Relaxed point defects in GaSb (F-43m)

Each is one defect in a periodic cell, named by the atoms that it adds and removes. Nearby atoms may have rearranged, and its site needn't be the most stable one. Unless it was free, the lattice is the bulk crystal's, which may come from another functional.

One Sb vacancy (Ga27Sb26, charge -3), loosely relaxed in r2SCAN:
53
Lattice="9.1979 0 -9.1979 0 9.1979 -9.1979 9.1979 9.1979 0" pbc="T T T"
Ga 15.329 15.363 -18.333
Ga 11.782 11.914 -17.992
Ga 9.784 9.695 -17.854
Sb 13.688 13.69 -16.948
Sb 16.948 16.95 -16.902
Ga 11.71 9.647 -15.859
Ga 9.619 11.957 -15.728
Ga 9.152 6.156 -15.298
Ga 6.159 9.177 -15.336
Ga 15.229 12.237 -15.324
Ga 12.275 15.27 -15.333
Sb 13.641 10.582 -13.958
Sb 10.758 7.725 -13.871
Sb 7.745 10.741 -13.886
Sb 10.667 13.725 -13.874
Sb 16.84 13.725 -13.805
Sb 13.798 16.836 -13.807
Ga 12.285 12.238 -12.361
Ga 12.216 6.169 -12.262
Ga 9.189 9.173 -12.3
Ga 15.334 9.361 -12.27
Ga 15.327 15.286 -12.279
Ga 9.264 15.383 -12.251
Ga 9.168 3.047 -12.192
Ga 3.082 9.179 -12.24
Sb 13.83 7.675 -10.759
Sb 10.733 10.728 -10.756
Sb 13.808 13.727 -10.755
Sb 10.777 4.525 -10.666
Sb 7.65 7.644 -10.749
Sb 7.681 13.832 -10.718
Sb 17.018 10.592 -10.589
Sb 4.516 10.752 -10.649
Sb 10.717 16.946 -10.646
Ga 6.22 3.039 -9.231
Ga 9.179 6.087 -9.222
Ga 3.121 6.155 -9.239
Ga 6.103 9.182 -9.211
Ga 12.272 9.185 -9.214
Ga 9.213 12.267 -9.193
Sb 10.729 7.639 -7.675
Sb 7.65 10.732 -7.668
Sb 13.81 10.732 -7.678
Sb 10.736 13.832 -7.668
Sb 7.749 4.515 -7.621
Sb 4.539 7.736 -7.636
Ga 6.144 6.167 -6.178
Ga 9.197 9.192 -6.131
Ga 12.26 12.268 -6.142
Sb 4.596 4.625 -4.608
Sb 7.65 7.679 -4.574
Sb 10.73 10.732 -4.586
Ga 6.144 3.109 -3.062

One Sb vacancy (Ga27Sb26, charge -1), relaxed in r2SCAN:
53
Lattice="9.1979 0 -9.1979 0 9.1979 -9.1979 9.1979 9.1979 0" pbc="T T T"
Ga 15.385 15.4 -18.378
Ga 9.721 9.502 -17.899
Sb 16.957 16.936 -16.865
Sb 13.838 13.784 -16.828
Ga 11.711 9.547 -15.87
Ga 15.319 18.35 -15.355
Ga 12.263 15.31 -15.339
Ga 18.343 15.306 -15.287
Sb 13.628 10.512 -13.97
Sb 10.721 7.741 -13.903
Sb 7.638 10.685 -13.776
Sb 16.842 13.698 -13.788
Sb 10.777 13.791 -13.752
Sb 13.811 16.817 -13.797
Ga 12.246 6.208 -12.323
Ga 9.208 9.146 -12.255
Ga 15.333 9.288 -12.267
Ga 12.319 12.144 -12.321
Ga 15.328 15.247 -12.272
Ga 12.25 18.34 -12.284
Ga 9.226 15.4 -12.212
Sb 10.693 4.583 -10.78
Sb 4.625 10.68 -10.766
Sb 13.815 13.698 -10.755
Sb 7.651 7.613 -10.747
Sb 13.81 7.667 -10.746
Sb 10.719 10.718 -10.732
Sb 7.685 13.825 -10.716
Sb 17.025 10.528 -10.572
Sb 10.744 16.926 -10.642
Ga 15.384 12.15 -9.252
Ga 9.203 6.11 -9.202
Ga 6.145 9.15 -9.188
Ga 12.265 9.177 -9.208
Ga 9.216 12.271 -9.186
Ga 12.319 15.304 -9.249
Sb 7.631 4.582 -7.706
Sb 10.731 7.643 -7.672
Sb 4.496 7.749 -7.673
Sb 7.672 10.719 -7.679
Sb 13.788 10.719 -7.666
Sb 10.731 13.834 -7.669
Ga 6.081 6.211 -6.151
Ga 12.248 12.271 -6.152
Ga 9.197 9.177 -6.135
Ga 6.075 12.143 -6.084
Ga 9.076 3.208 -5.985
Sb 4.581 4.628 -4.624
Sb 7.66 7.667 -4.588
Sb 10.739 10.717 -4.61
Ga 6.134 3.144 -3.069
Ga 9.145 12.149 -3.02
Ga 3.206 3.201 -0.139

One Sb vacancy (Ga27Sb26, charge -4, atomic moments summing to 0.6 μB), loosely relaxed in r2SCAN:
53
Lattice="9.1979 0 -9.1979 0 9.1979 -9.1979 9.1979 9.1979 0" pbc="T T T"
Ga 15.328 15.369 -18.317
Ga 11.822 11.822 -18.006
Ga 9.781 9.741 -17.832
Sb 13.683 13.691 -16.969
Sb 16.953 16.97 -16.907
Ga 11.713 9.679 -15.875
Ga 9.595 11.839 -15.736
Ga 9.149 6.167 -15.298
Ga 6.159 9.159 -15.316
Ga 15.228 12.245 -15.338
Ga 12.254 15.242 -15.346
Sb 13.641 10.602 -13.961
Sb 10.759 7.752 -13.885
Sb 7.712 10.747 -13.852
Sb 10.635 13.703 -13.899
Sb 16.849 13.722 -13.809
Sb 13.782 16.809 -13.82
Ga 12.269 12.246 -12.368
Ga 12.199 6.179 -12.264
Ga 9.175 9.159 -12.298
Ga 15.333 9.367 -12.269
Ga 15.322 15.271 -12.281
Ga 9.287 15.38 -12.258
Ga 9.184 3.057 -12.182
Ga 3.097 9.16 -12.24
Sb 13.829 7.689 -10.758
Sb 10.721 10.73 -10.76
Sb 10.81 4.52 -10.65
Sb 7.664 7.613 -10.741
Sb 4.553 10.749 -10.681
Sb 13.797 13.723 -10.748
Sb 7.677 13.854 -10.724
Sb 17.012 10.616 -10.585
Sb 10.706 16.971 -10.637
Ga 6.221 3.053 -9.214
Ga 9.198 6.063 -9.206
Ga 3.117 6.168 -9.245
Ga 6.111 9.16 -9.226
Ga 12.273 9.199 -9.212
Ga 9.206 12.279 -9.199
Sb 10.728 7.652 -7.671
Sb 7.648 10.732 -7.679
Sb 13.816 10.734 -7.663
Sb 10.736 13.843 -7.668
Sb 7.758 4.516 -7.593
Sb 4.53 7.755 -7.635
Ga 6.145 6.173 -6.194
Ga 3.068 3.083 -6.134
Ga 9.195 9.204 -6.124
Sb 4.6 4.648 -4.602
Sb 7.65 7.689 -4.57
Sb 10.743 10.735 -4.578
Ga 6.142 3.093 -3.059

One Sb vacancy (Ga27Sb26, charge -2, atomic moments summing to 0.5 μB), loosely relaxed in r2SCAN:
53
Lattice="9.1979 0 -9.1979 0 9.1979 -9.1979 9.1979 9.1979 0" pbc="T T T"
Ga 15.359 15.393 -18.356
Ga 12.085 12.069 -18.24
Ga 9.756 9.641 -17.882
Sb 13.762 13.729 -16.9
Sb 16.958 16.955 -16.882
Ga 11.683 9.674 -15.89
Ga 9.364 12.102 -15.464
Ga 15.252 12.194 -15.308
Ga 12.274 15.273 -15.333
Ga 18.346 15.333 -15.294
Ga 15.339 18.362 -15.337
Sb 13.628 10.546 -13.977
Sb 10.733 7.75 -13.895
Sb 7.676 10.713 -13.812
Sb 10.715 13.747 -13.815
Sb 16.845 13.706 -13.796
Sb 13.806 16.816 -13.804
Ga 12.232 6.204 -12.295
Ga 9.19 9.159 -12.272
Ga 15.332 9.341 -12.27
Ga 12.302 12.191 -12.344
Ga 15.326 15.256 -12.274
Ga 12.278 18.353 -12.262
Ga 18.365 12.201 -12.203
Ga 9.245 15.397 -12.235
Sb 13.82 7.68 -10.751
Sb 10.752 4.544 -10.715
Sb 7.65 7.617 -10.747
Sb 4.59 10.716 -10.725
Sb 10.726 10.722 -10.744
Sb 13.808 13.707 -10.75
Sb 7.686 13.836 -10.714
Sb 17.024 10.566 -10.576
Sb 10.732 16.943 -10.644
Ga 3.117 6.133 -9.242
Ga 9.19 6.083 -9.214
Ga 6.13 9.167 -9.208
Ga 12.262 9.181 -9.203
Ga 15.399 12.197 -9.232
Ga 9.213 12.267 -9.189
Sb 7.694 4.539 -7.65
Sb 10.731 7.626 -7.672
Sb 4.507 7.763 -7.661
Sb 7.662 10.722 -7.672
Sb 13.799 10.722 -7.668
Sb 10.733 13.831 -7.667
Ga 6.107 6.206 -6.162
Ga 9.205 9.182 -6.138
Ga 12.253 12.266 -6.144
Sb 4.582 4.637 -4.621
Sb 7.656 7.682 -4.58
Sb 10.738 10.719 -4.593
Ga 6.137 3.148 -3.067

One Ga vacancy (Ga26Sb27, charge -3), relaxed in r2SCAN:
53
Lattice="9.1979 0 -9.1979 0 9.1979 -9.1979 9.1979 9.1979 0" pbc="T T T"
Ga 12.163 12.165 -18.337
Ga 15.372 15.384 -18.277
Sb 10.45 10.504 -17.153
Sb 16.982 17.039 -16.98
Sb 13.764 13.749 -16.898
Ga 12.151 9.314 -15.446
Ga 9.266 12.166 -15.435
Ga 18.28 15.382 -15.375
Ga 15.356 18.308 -15.359
Ga 15.299 12.255 -15.309
Ga 12.26 15.28 -15.33
Sb 10.715 7.679 -13.849
Sb 7.646 10.748 -13.828
Sb 13.786 10.666 -13.807
Sb 10.693 13.753 -13.825
Sb 16.885 13.754 -13.781
Sb 13.793 16.834 -13.802
Ga 12.257 6.193 -12.255
Ga 9.187 9.203 -12.293
Ga 12.284 12.256 -12.296
Ga 15.327 15.283 -12.27
Ga 15.427 9.323 -12.162
Ga 18.331 12.182 -12.174
Ga 6.155 12.295 -12.246
Ga 9.32 15.389 -12.212
Ga 12.242 18.307 -12.232
Sb 4.577 10.747 -10.751
Sb 10.745 4.59 -10.748
Sb 7.66 7.658 -10.738
Sb 13.844 7.684 -10.716
Sb 10.729 10.734 -10.735
Sb 13.817 13.752 -10.711
Sb 7.676 13.868 -10.719
Sb 10.626 17.039 -10.6
Sb 17.112 10.544 -10.474
Ga 15.417 12.182 -9.257
Ga 12.229 15.377 -9.309
Ga 9.198 6.103 -9.198
Ga 6.109 9.201 -9.207
Ga 12.288 9.206 -9.189
Ga 9.197 12.291 -9.199
Sb 4.555 7.678 -7.677
Sb 10.732 7.663 -7.663
Sb 7.663 10.733 -7.665
Sb 10.72 13.862 -7.676
Sb 7.65 4.59 -7.648
Sb 13.82 10.748 -7.645
Ga 3.048 3.097 -6.144
Ga 6.147 6.193 -6.132
Ga 9.209 9.207 -6.103
Sb 4.601 4.639 -4.597
Sb 10.751 10.746 -4.566
Sb 7.683 7.686 -4.543

One interstitial Sb atom (Ga27Sb28, charge +1), relaxed in r2SCAN:
55
Lattice="9.1979 0 -9.1979 0 9.1979 -9.1979 9.1979 9.1979 0" pbc="T T T"
Sb 16.798 16.827 -16.854
Sb 13.803 13.848 -16.823
Sb 9.727 10.066 -15.9
Ga 15.349 12.288 -15.332
Sb 13.808 10.788 -13.785
Sb 10.769 13.844 -13.791
Sb 16.857 13.836 -13.802
Sb 13.798 16.894 -13.797
Sb 10.742 7.63 -13.712
Sb 7.614 10.778 -13.718
Ga 6.13 6.165 -12.266
Ga 18.389 12.289 -12.293
Ga 9.199 9.23 -12.231
Ga 12.261 12.288 -12.244
Sb 10.667 4.664 -10.755
Sb 4.668 10.787 -10.789
Sb 16.829 10.794 -10.763
Sb 10.74 16.829 -10.804
Sb 7.657 7.701 -10.738
Sb 13.785 7.689 -10.726
Sb 10.733 10.766 -10.717
Sb 7.672 13.829 -10.722
Sb 13.792 13.838 -10.737
Ga 12.333 3.297 -9.307
Ga 3.068 6.149 -9.181
Ga 15.301 6.131 -9.22
Ga 9.193 6.208 -9.2
Ga 6.158 9.239 -9.207
Ga 12.269 9.231 -9.191
Ga 9.206 12.299 -9.189
Ga 15.298 12.29 -9.204
Sb 2.497 10.063 -8.669
Sb 7.636 4.665 -7.725
Sb 4.678 7.637 -7.659
Sb 10.731 7.711 -7.665
Sb 7.676 10.766 -7.666
Sb 13.797 10.761 -7.657
Sb 10.742 13.815 -7.654
Ga 6.119 0.036 -6.109
Ga 3.077 3.092 -6.122
Ga 9.077 3.295 -6.056
Ga 0.021 6.147 -6.126
Ga 6.158 6.122 -6.112
Ga 12.261 6.192 -6.132
Ga 9.2 9.23 -6.13
Ga 3.182 9.106 -6.011
Sb 4.608 4.623 -4.594
Sb 7.668 7.69 -4.608
Sb 10.734 10.762 -4.603
Ga 3.088 0.039 -3.087
Ga 6.142 3.132 -3.059
Ga 9.174 6.128 -3.095
Ga 6.122 9.189 -3.073
Ga 3.091 6.112 -3.037
Ga 9.063 9.127 -0.138

One interstitial Sb atom (Ga27Sb28, charge +3), relaxed in r2SCAN:
55
Lattice="9.1979 0 -9.1979 0 9.1979 -9.1979 9.1979 9.1979 0" pbc="T T T"
Sb 10.715 10.712 -16.881
Sb 13.797 13.786 -16.95
Sb 16.873 16.86 -16.881
Sb 10.736 7.654 -13.789
Sb 13.795 10.639 -13.798
Sb 7.652 10.738 -13.791
Sb 10.651 13.786 -13.797
Sb 13.792 13.793 -13.791
Sb 16.939 13.785 -13.801
Sb 13.795 16.929 -13.801
Ga 9.21 9.21 -12.318
Ga 6.263 6.245 -12.13
Ga 12.152 12.146 -12.144
Sb 7.654 13.786 -10.752
Sb 10.733 4.616 -10.738
Sb 13.788 7.655 -10.741
Sb 7.739 7.765 -10.659
Sb 4.605 10.736 -10.747
Sb 16.875 10.716 -10.719
Sb 10.716 16.862 -10.719
Sb 10.651 10.663 -10.645
Sb 13.793 13.788 -10.644
Ga 6.182 3.017 -9.166
Ga 9.203 6.097 -9.195
Ga 3.022 6.171 -9.159
Ga 6.08 9.211 -9.189
Ga 12.322 9.207 -9.203
Ga 9.199 12.321 -9.196
Ga 9.196 18.382 -9.201
Sb 7.663 4.618 -7.66
Sb 4.61 7.658 -7.657
Sb 10.661 7.767 -7.736
Sb 7.747 10.667 -7.744
Sb 13.792 10.739 -7.65
Sb 10.745 13.788 -7.646
Ga 12.139 6.241 -6.266
Ga 6.182 0.014 -6.18
Ga 9.171 3.015 -6.18
Ga 0.03 6.169 -6.174
Ga 3.02 9.164 -6.176
Ga 6.242 12.146 -6.246
Ga 3.082 3.073 -6.116
Ga 6.126 6.122 -6.123
Ga 9.192 9.209 -6.078
Sb 4.6 4.607 -4.598
Sb 7.658 7.656 -4.61
Sb 10.744 10.74 -4.605
Ga 6.12 3.072 -3.08
Ga 3.073 6.123 -3.073
Ga 3.019 0.013 -3.021
Ga 0.028 3.017 -3.02
Ga 9.166 6.17 -3.028
Ga 6.177 9.163 -3.023
Ga 3.018 3.016 -0.032
Ga 6.175 6.164 -0.04

One interstitial Sb atom (Ga27Sb28, charge -1), relaxed in r2SCAN:
55
Lattice="9.1979 0 -9.1979 0 9.1979 -9.1979 9.1979 9.1979 0" pbc="T T T"
Sb 16.808 16.815 -16.911
Sb 13.809 13.87 -16.812
Sb 9.723 10.161 -15.834
Ga 9.189 6.148 -15.335
Ga 6.152 9.199 -15.322
Ga 12.285 9.211 -15.318
Ga 15.331 12.277 -15.326
Sb 10.771 7.62 -13.765
Sb 7.621 10.785 -13.756
Sb 13.794 10.752 -13.8
Sb 16.864 13.813 -13.799
Sb 10.777 13.869 -13.786
Sb 13.81 16.902 -13.777
Ga 9.194 3.077 -12.262
Ga 6.135 6.141 -12.26
Ga 9.197 9.204 -12.293
Ga 12.265 12.277 -12.264
Ga 9.201 15.31 -12.279
Ga 12.254 6.111 -12.248
Ga 3.069 9.203 -12.233
Sb 4.646 10.793 -10.784
Sb 10.682 16.82 -10.765
Sb 10.677 4.675 -10.742
Sb 7.653 7.709 -10.747
Sb 13.788 7.662 -10.732
Sb 16.873 10.748 -10.719
Sb 10.717 10.75 -10.747
Sb 7.649 13.813 -10.745
Sb 13.793 13.813 -10.729
Ga 9.189 0.014 -9.194
Ga 6.13 3.075 -9.2
Ga 12.312 3.334 -9.242
Ga 3.067 6.148 -9.198
Ga 15.303 6.11 -9.198
Ga 9.184 6.224 -9.209
Ga 6.107 9.211 -9.21
Ga 12.275 9.236 -9.213
Ga 9.188 12.284 -9.207
Sb 2.57 10.163 -8.694
Sb 7.649 4.672 -7.716
Sb 10.729 7.725 -7.662
Sb 13.809 10.747 -7.654
Sb 7.649 10.75 -7.677
Sb 10.727 13.803 -7.668
Sb 4.642 7.626 -7.627
Ga 3.068 3.085 -6.128
Ga 9.148 3.326 -6.087
Ga 6.151 6.114 -6.14
Ga 12.277 6.22 -6.116
Ga 9.18 9.237 -6.115
Sb 4.603 4.623 -4.596
Sb 7.664 7.661 -4.599
Sb 10.74 10.748 -4.583
Ga 6.129 3.101 -3.081
Ga 6.134 9.192 -3.061

One interstitial Sb atom (Ga27Sb28, charge -3), loosely relaxed in r2SCAN:
55
Lattice="9.1979 0 -9.1979 0 9.1979 -9.1979 9.1979 9.1979 0" pbc="T T T"
Ga 15.305 15.299 -18.387
Ga 12.253 12.294 -18.335
Sb 10.696 10.69 -16.876
Sb 16.914 16.793 -16.891
Sb 13.784 13.845 -16.766
Ga 9.152 12.19 -15.324
Ga 12.366 15.425 -15.091
Ga 6.656 8.453 -14.693
Sb 10.656 7.656 -13.783
Sb 7.667 10.691 -13.787
Sb 13.74 10.704 -13.776
Sb 10.649 13.703 -13.824
Sb 16.909 13.726 -13.821
Ga 6.698 6.772 -12.991
Sb 13.358 15.794 -12.552
Ga 12.22 6.111 -12.274
Ga 3.117 9.135 -12.25
Ga 9.156 15.234 -12.251
Ga 9.209 9.255 -12.155
Ga 12.194 12.238 -12.194
Sb 16.874 10.68 -10.762
Sb 10.689 4.567 -10.73
Sb 13.758 7.647 -10.721
Sb 7.681 7.656 -10.716
Sb 4.562 10.725 -10.692
Sb 10.738 10.711 -10.651
Sb 7.608 13.723 -10.723
Sb 13.796 13.693 -10.683
Sb 10.662 16.819 -10.717
Ga 15.334 12.188 -9.265
Ga 9.172 6.11 -9.176
Ga 6.092 9.136 -9.203
Ga 9.155 12.211 -9.156
Ga 12.206 15.196 -9.234
Ga 9.166 18.328 -9.21
Ga 12.282 9.219 -9.114
Sb 7.646 4.533 -7.697
Sb 4.534 7.587 -7.691
Sb 13.939 10.701 -7.661
Sb 10.735 13.724 -7.652
Sb 10.733 7.569 -7.648
Sb 7.618 10.651 -7.639
Ga 6.096 6.057 -6.158
Ga 12.279 12.151 -6.217
Ga 9.224 15.228 -6.169
Ga 3.034 9.145 -6.13
Ga 9.198 9.121 -6.122
Ga 6.108 12.222 -6.115
Sb 13.349 8.844 -5.558
Sb 4.536 4.546 -4.618
Sb 7.627 7.586 -4.606
Sb 10.713 10.694 -4.589
Ga 6.089 3.005 -3.087
Ga 6.107 9.147 -3.082
Ga 9.188 12.207 -3.094

One interstitial Sb atom (Ga27Sb28, charge +2, atomic moments summing to 0.5 μB), loosely relaxed in r2SCAN:
55
Lattice="9.1979 0 -9.1979 0 9.1979 -9.1979 9.1979 9.1979 0" pbc="T T T"
Sb 13.8 13.805 -16.983
Sb 10.708 10.732 -16.888
Sb 16.879 16.845 -16.879
Ga 12.227 9.206 -15.367
Ga 15.363 18.374 -15.364
Sb 10.75 7.683 -13.788
Sb 7.644 10.72 -13.801
Sb 13.801 10.677 -13.793
Sb 13.773 13.697 -13.821
Sb 10.617 13.807 -13.793
Sb 16.978 13.804 -13.804
Sb 13.79 16.887 -13.803
Ga 9.194 9.202 -12.301
Ga 6.219 6.168 -12.17
Ga 12.228 18.374 -12.232
Ga 12.132 12.198 -12.116
Sb 4.596 10.718 -10.754
Sb 7.645 13.786 -10.753
Sb 10.736 4.621 -10.736
Sb 7.707 7.72 -10.695
Sb 13.79 7.68 -10.747
Sb 16.885 10.741 -10.708
Sb 10.717 16.845 -10.713
Sb 10.646 10.669 -10.645
Sb 13.79 13.805 -10.609
Ga 6.164 3.029 -9.151
Ga 9.195 6.112 -9.202
Ga 6.1 9.201 -9.206
Ga 12.308 9.208 -9.194
Ga 9.203 12.328 -9.193
Ga 9.196 18.379 -9.2
Ga 3.035 6.166 -9.131
Sb 7.663 4.621 -7.657
Sb 10.67 7.742 -7.726
Sb 7.752 10.669 -7.749
Sb 4.61 7.686 -7.647
Sb 13.802 10.723 -7.64
Sb 10.758 13.788 -7.636
Ga 12.15 6.192 -6.252
Ga 6.276 12.197 -6.268
Ga 9.16 3.024 -6.163
Ga 0.063 6.166 -6.162
Ga 3.089 3.062 -6.11
Ga 6.128 6.137 -6.124
Ga 9.202 9.207 -6.088
Sb 4.604 4.612 -4.595
Sb 7.648 7.681 -4.604
Sb 10.755 10.724 -4.594
Ga 6.118 3.057 -3.08
Ga 3.074 6.136 -3.072
Ga 0.044 3.029 -3.036
Ga 9.137 6.167 -3.031
Ga 6.176 9.199 -3.022
Ga 6.168 6.165 -0.063
Ga 3.034 3.023 -0.043

One interstitial Sb atom (Ga27Sb28, charge -2, atomic moments summing to 0.5 μB), loosely relaxed in r2SCAN:
55
Lattice="9.1979 0 -9.1979 0 9.1979 -9.1979 9.1979 9.1979 0" pbc="T T T"
Ga 12.26 12.266 -18.359
Ga 18.371 18.351 -18.373
Sb 10.721 10.693 -16.857
Sb 16.925 16.768 -16.899
Sb 13.794 13.81 -16.802
Ga 12.234 9.151 -15.29
Ga 9.162 12.188 -15.322
Ga 12.266 15.337 -15.217
Ga 6.659 8.424 -14.71
Sb 10.648 7.654 -13.775
Sb 7.648 10.686 -13.786
Sb 13.759 10.711 -13.759
Sb 10.666 13.688 -13.782
Sb 16.928 13.713 -13.83
Ga 6.684 6.742 -12.999
Sb 13.306 15.801 -12.644
Ga 12.226 6.13 -12.271
Ga 9.191 9.245 -12.156
Ga 12.253 12.251 -12.155
Ga 9.158 15.254 -12.245
Ga 12.191 18.339 -12.228
Sb 10.712 4.575 -10.724
Sb 7.654 7.644 -10.705
Sb 13.769 7.658 -10.724
Sb 4.553 10.692 -10.717
Sb 10.734 10.721 -10.668
Sb 16.888 10.682 -10.743
Sb 7.602 13.723 -10.735
Sb 13.852 13.745 -10.668
Sb 10.657 16.799 -10.666
Ga 9.177 6.098 -9.183
Ga 6.073 9.129 -9.185
Ga 9.149 12.214 -9.174
Ga 15.346 12.194 -9.244
Ga 12.235 15.191 -9.197
Ga 12.303 9.254 -9.142
Sb 7.664 4.543 -7.673
Sb 4.532 7.597 -7.653
Sb 10.718 7.63 -7.684
Sb 7.612 10.66 -7.651
Sb 10.735 13.708 -7.665
Sb 13.953 10.701 -7.639
Ga 12.297 12.181 -6.221
Ga 9.245 15.22 -6.173
Ga 6.11 6.068 -6.144
Ga 9.189 9.146 -6.118
Ga 6.114 12.217 -6.112
Sb 13.303 8.762 -5.591
Sb 4.539 4.567 -4.612
Sb 7.641 7.601 -4.6
Sb 10.711 10.728 -4.603
Ga 6.072 3.008 -3.092
Ga 6.126 9.157 -3.071
Ga 9.198 12.219 -3.064
Ga 6.109 6.102 -0.007

Sb in place of one Ga atom (Ga63Sb65, charge +2), relaxed in r2SCAN:
128
Lattice="-12.2638 0 12.2638 0 12.2638 12.2638 -12.2638 12.2638 0" pbc="T T T"
Ga -3.117 3.113 0.043
Ga -6.138 6.135 0.014
Ga -9.156 9.152 0.059
Ga -3.106 0.044 3.106
Ga -6.139 3.067 3.076
Ga -0.046 3.115 3.118
Ga -9.182 6.109 3.081
Ga -3.079 6.13 3.075
Ga -12.204 9.151 3.108
Ga -6.121 9.173 3.082
Ga -9.144 12.202 3.123
Sb -4.601 4.593 4.599
Sb -7.661 7.652 4.604
Sb -10.724 10.724 4.633
Sb -13.795 13.796 4.623
Ga -6.133 0.009 6.132
Ga -9.186 3.068 6.123
Ga -3.08 3.068 6.139
Ga -12.248 6.134 6.126
Ga -6.133 6.117 6.132
Ga -0.016 6.134 6.137
Ga -15.325 9.204 6.141
Ga -9.182 9.173 6.145
Ga -3.082 9.171 6.118
Ga -6.132 12.241 6.131
Ga -9.202 15.329 6.148
Ga -12.262 12.263 6.155
Sb -7.665 4.593 7.664
Sb -10.732 7.664 7.671
Sb -4.604 7.652 7.66
Sb -13.796 10.733 7.674
Sb -7.667 10.728 7.668
Sb -16.861 13.792 7.669
Sb -10.728 13.798 7.675
Sb -13.796 16.854 7.664
Ga -12.219 3.113 9.145
Ga -3.122 12.198 9.139
Ga -9.16 0.044 9.158
Ga -6.128 3.067 9.188
Ga -15.33 6.147 9.198
Ga -9.188 6.13 9.187
Ga -3.083 6.108 9.182
Ga -18.388 9.204 9.203
Ga -12.26 9.199 9.2
Ga -6.145 9.172 9.182
Ga -0.059 9.151 9.155
Ga -15.328 12.265 9.203
Ga -9.201 12.255 9.2
Ga -12.268 15.324 9.201
Ga -6.148 15.328 9.201
Ga -9.206 18.384 9.204
Sb -10.734 4.621 10.733
Sb -13.8 7.675 10.729
Sb -7.671 7.662 10.731
Sb -16.857 10.733 10.733
Sb -10.733 10.732 10.732
Sb -4.63 10.723 10.725
Sb -19.909 13.795 10.734
Sb -13.796 13.795 10.732
Sb -7.675 13.798 10.727
Sb -16.865 16.854 10.733
Sb -10.732 16.854 10.731
Sb -13.803 19.895 10.725
Ga -9.149 3.114 12.221
Ga -6.128 6.133 12.25
Ga -3.107 9.151 12.207
Sb -12.266 0.028 12.262
Ga -12.265 6.155 12.263
Ga -15.329 9.199 12.268
Ga -9.201 9.198 12.258
Ga -18.376 12.263 12.267
Ga -12.265 12.261 12.263
Ga -6.155 12.262 12.26
Ga -15.327 15.323 12.26
Ga -9.202 15.323 12.267
Ga -12.264 18.372 12.264
Sb -13.796 4.621 13.794
Sb -16.859 7.664 13.796
Sb -10.73 7.675 13.798
Sb -19.898 10.725 13.804
Sb -13.796 10.731 13.795
Sb -7.673 10.731 13.793
Sb -16.854 13.798 13.8
Sb -10.732 13.794 13.795
Sb -4.622 13.795 13.793
Sb -19.914 16.882 13.813
Sb -13.797 16.854 13.796
Sb -7.665 16.854 13.794
Sb -16.867 19.924 13.808
Sb -10.725 19.894 13.802
Sb -22.871 13.907 13.924
Sb -13.892 22.886 13.896
Ga -9.199 6.149 15.33
Ga -12.27 9.198 15.326
Ga -6.141 9.204 15.324
Ga -15.329 12.255 15.326
Ga -9.201 12.263 15.325
Ga -18.381 15.329 15.326
Ga -12.261 15.323 15.325
Ga -15.323 18.384 15.322
Sb -13.798 7.661 16.855
Sb -16.861 10.727 16.86
Sb -10.733 10.731 16.853
Sb -19.915 13.818 16.877
Sb -13.801 13.798 16.851
Sb -7.668 13.791 16.858
Sb -22.98 16.882 16.879
Sb -16.863 16.872 16.862
Sb -10.733 16.854 16.862
Sb -19.925 19.937 16.867
Sb -13.809 19.925 16.866
Sb -16.871 22.987 16.871
Ga -9.204 9.204 18.387
Ga -12.267 12.262 18.37
Ga -15.327 15.328 18.378
Ga -18.396 18.399 18.396
Sb -13.802 10.723 19.894
Sb -16.877 13.817 19.913
Sb -10.734 13.795 19.903
Sb -19.929 16.872 19.929
Sb -13.813 16.881 19.911
Sb -22.984 19.924 19.924
Sb -16.866 19.936 19.926
Sb -19.922 22.988 19.921
Sb -13.924 13.908 22.866
Sb -22.898 22.886 22.898
Sb -16.88 16.881 22.979
Sb -19.926 19.926 22.983
